Relaxed crystal structures

KAs2F7 (P21/c), relaxed in r2SCAN+rVV10:
{"group": "P2_1/c", "cell": {"a": 10.621, "b": 7.247, "c": 8.534, "beta": 110.52}, "sites": [["K", "4e", 0.0804, 0.1537, 0.2242], ["As", "4e", 0.2301, 0.6836, 0.1683], ["As", "4e", 0.4067, 0.1692, 0.1241], ["F", "4e", 0.064, 0.6812, 0.601], ["F", "4e", 0.1354, 0.5052, 0.214], ["F", "4e", 0.181, 0.6273, 0.9542], ["F", "4e", 0.2337, 0.2068, 0.0171], ["F", "4e", 0.3712, 0.4987, 0.2015], ["F", "4e", 0.3742, 0.117, 0.3066], ["F", "4e", 0.3851, 0.5629, 0.5541]]}

KZnF3 (Pm-3m), relaxed in r2SCAN+rVV10:
{"group": "Pm-3m", "cell": {"a": 4.027}, "sites": [["K", "1b", 0.5, 0.5, 0.5], ["Zn", "1a", 0, 0, 0], ["F", "3d", 0.5, 0, 0]]}

K2PtF6 (P-3m1), relaxed in r2SCAN+rVV10:
{"group": "P-3m1", "cell": {"a": 5.72, "c": 4.498}, "sites": [["K", "2d", "1/3", "2/3", 0.7175], ["Pt", "1a", 0, 0, 0], ["F", "6i", 0.166, 0.834, 0.2304]]}

K2PtF6 (Fm-3m), relaxed in r2SCAN+rVV10:
{"group": "Fm-3m", "cell": {"a": 8.139}, "sites": [["K", "8c", 0.25, 0.25, 0.25], ["Pt", "4a", 0, 0, 0], ["F", "24e", 0.2385, 0, 0]]}

K2PtF6 (Pnnm), relaxed in r2SCAN+rVV10:
{"group": "Pnnm", "cell": {"a": 4.499, "b": 9.951, "c": 5.715}, "sites": [["K", "4g", 0.2289, 0.6646, 0], ["Pt", "2a", 0, 0, 0], ["F", "4g", 0.2396, 0.1627, 0], ["F", "8h", 0.2267, 0.9152, 0.2493]]}

K2PtF6 (Pnma), relaxed in r2SCAN+rVV10:
{"group": "Pnma", "cell": {"a": 9.575, "b": 5.701, "c": 10.508}, "sites": [["K", "4c", 0.9768, 0.25, 0.8223], ["K", "4c", 0.1227, 0.25, 0.4347], ["Pt", "4c", 0.2506, 0.25, 0.066], ["F", "4c", 0.108, 0.25, 0.1962], ["F", "4c", 0.3893, 0.25, 0.9293], ["F", "8d", 0.148, 0.0064, 0.9772], ["F", "8d", 0.3566, 0.0072, 0.1533]]}

KCdF3 (Pnma), relaxed in r2SCAN+rVV10:
{"group": "Pnma", "cell": {"a": 6.15, "b": 8.587, "c": 6.024}, "sites": [["K", "4c", 0.046, 0.25, 0.9886], ["Cd", "4b", 0, 0, 0.5], ["F", "4c", 0.4754, 0.25, 0.0819], ["F", "8d", 0.2932, 0.0431, 0.7047]]}

K3Cd2F7 (Cmc21), relaxed in r2SCAN+rVV10:
{"group": "Cmc2_1", "cell": {"a": 21.742, "b": 6.066, "c": 6.156}, "sites": [["K", "4a", 0, 0.7428, 0.046], ["K", "8b", 0.1882, 0.7438, 0.9577], ["Cd", "8b", 0.0991, 0.2505, 0.0018], ["F", "4a", 0, 0.8271, 0.4794], ["F", "8b", 0.0819, 0.4571, 0.2935], ["F", "8b", 0.1127, 0.0437, 0.7099], ["F", "8b", 0.198, 0.3166, 0.0262]]}

K2CdF4 (Pbam), relaxed in r2SCAN:
{"group": "Pbam", "cell": {"a": 6.394, "b": 10.522, "c": 3.58}, "sites": [["K", "4h", 0.0679, 0.3196, 0.5], ["Cd", "2a", 0, 0, 0], ["F", "4h", 0.2126, 0.048, 0.5], ["F", "4g", 0.3639, 0.3106, 0]]}

K2NiF6 (Fm-3m), relaxed in r2SCAN:
{"group": "Fm-3m", "cell": {"a": 8.039}, "sites": [["K", "8c", 0.25, 0.25, 0.25], ["Ni", "4a", 0, 0, 0], ["F", "24e", 0.221, 0, 0]]}

K2PtF6 (P42/m), relaxed in r2SCAN+rVV10:
{"group": "P4_2/m", "cell": {"a": 7.153, "c": 5.981}, "sites": [["K", "4j", 0.722, 0.1147, 0], ["Pt", "2c", 0, 0.5, 0], ["F", "4j", 0.9218, 0.7619, 0], ["F", "8k", 0.8284, 0.4269, 0.2361]]}

KSc2F7 (Cmmm), relaxed in r2SCAN+rVV10:
{"group": "Cmmm", "cell": {"a": 6.506, "b": 10.525, "c": 4.03}, "sites": [["K", "2b", 0.5, 0, 0], ["Sc", "4j", 0, 0.1936, 0.5], ["F", "2d", 0, 0, 0.5], ["F", "4i", 0, 0.2044, 0], ["F", "8q", 0.3107, 0.1436, 0.5]]}

KSc2F7 (C2/m), relaxed in r2SCAN+rVV10:
{"group": "C2/m", "cell": {"a": 12.351, "b": 7.987, "c": 6.113, "beta": 116.39}, "sites": [["K", "4i", 0.24, 0, 0.496], ["Sc", "8j", 0.0962, 0.2496, 0.8088], ["F", "4g", 0, 0.1971, 0], ["F", "4i", 0.1054, 0, 0.7561], ["F", "4i", 0.4013, 0, 0.1456], ["F", "8j", 0.0828, 0.2711, 0.4518], ["F", "8j", 0.2282, 0.234, 0.1689]]}
